Computed properties of Nb2V3Al (P63/mmc)

The starting structure is a guess, made by putting other elements into another crystal's structure, and relaxing or resizing it with learned potentials.

r2SCAN: meta-GGA DFT (our DFT code), gave the structure
HSE06: hybrid DFT (our DFT code), at the r2SCAN geometry
PBEsol: plane-wave DFT (our DFT code), relaxed for itself
PET-MAD-S 1.6: machine-learned potential, relaxed for itself

Computing times, on virtual CPUs of a shared Intel Xeon server
Method | k-points | One run
r2SCAN (our DFT code) | 8×8×4 | 61 s on 2 CPUs
r2SCAN (VASP) | 8×8×4 | not given
PBEsol (our DFT code) | 8×8×4 | 75 s on 1 CPU
r2SCAN+rVV10 (our DFT code) | 8×8×4 | 80 s on 1 CPU
HSE06 (our DFT code) | 8×8×4 | 2.7 min on 8 CPUs
HISS (our DFT code) | 8×8×4 | 3.2 min on 8 CPUs
PET-MAD-S 1.6 | n/a | under 1 s on 1 CPU
One run is the wall time to compute the 12-atom cell from scratch, at fixed geometry with those k-points, plus any analysis of its bands, orbitals and charges, which differs between methods.

HSE06 tends to make a metal's bands too wide and its moments too large, so a GGA is often nearer to measurement. The density of states is a broadened average over interpolated bands, and can be 20% or more from the value at the Fermi level itself.

Property | Method and value
Formation energy (eV/atom) | r2SCAN gives −0.166, PBEsol gives −0.139, PET-MAD-S 1.6 gives −0.142
Volume per atom (Å³) | r2SCAN gives 15.18, PBEsol gives 14.84, PET-MAD-S 1.6 gives 15.46
Bulk modulus (GPa) | PBEsol gives 183, PET-MAD-S 1.6 gives 148
Density of states within 0.4 eV of E_F (states/eV per atom) | r2SCAN gives 1.03, HSE06 gives 0.81, PBEsol gives 1.06
Shear modulus (GPa) | PBEsol gives 57, PET-MAD-S 1.6 gives 53
Debye temperature from elasticity (K) | PBEsol gives 394, PET-MAD-S 1.6 gives 380

It has no band gap in r2SCAN, and the states at the Fermi level are mainly V d and Nb d. It has none in HSE06 or HISS either.

At 0 K, PBEsol finds no imaginary vibration at the zone centre.

The crystal is hexagonal (P63/mmc). Its primitive cell in POSCAR format:
Nb2V3Al
1.0
4.9117 0 0
-2.4559 4.2537 0
0 0 8.7178
Al V Nb
2 6 4
Direct
0 0 0
0 0 0.5
0.8288 0.6575 0.25
0.1712 0.3425 0.75
0.1712 0.8288 0.75
0.8288 0.1712 0.25
0.3425 0.1712 0.25
0.6575 0.8288 0.75
0.3333 0.6667 0.0615
0.6667 0.3333 0.9385
0.6667 0.3333 0.5615
0.3333 0.6667 0.4385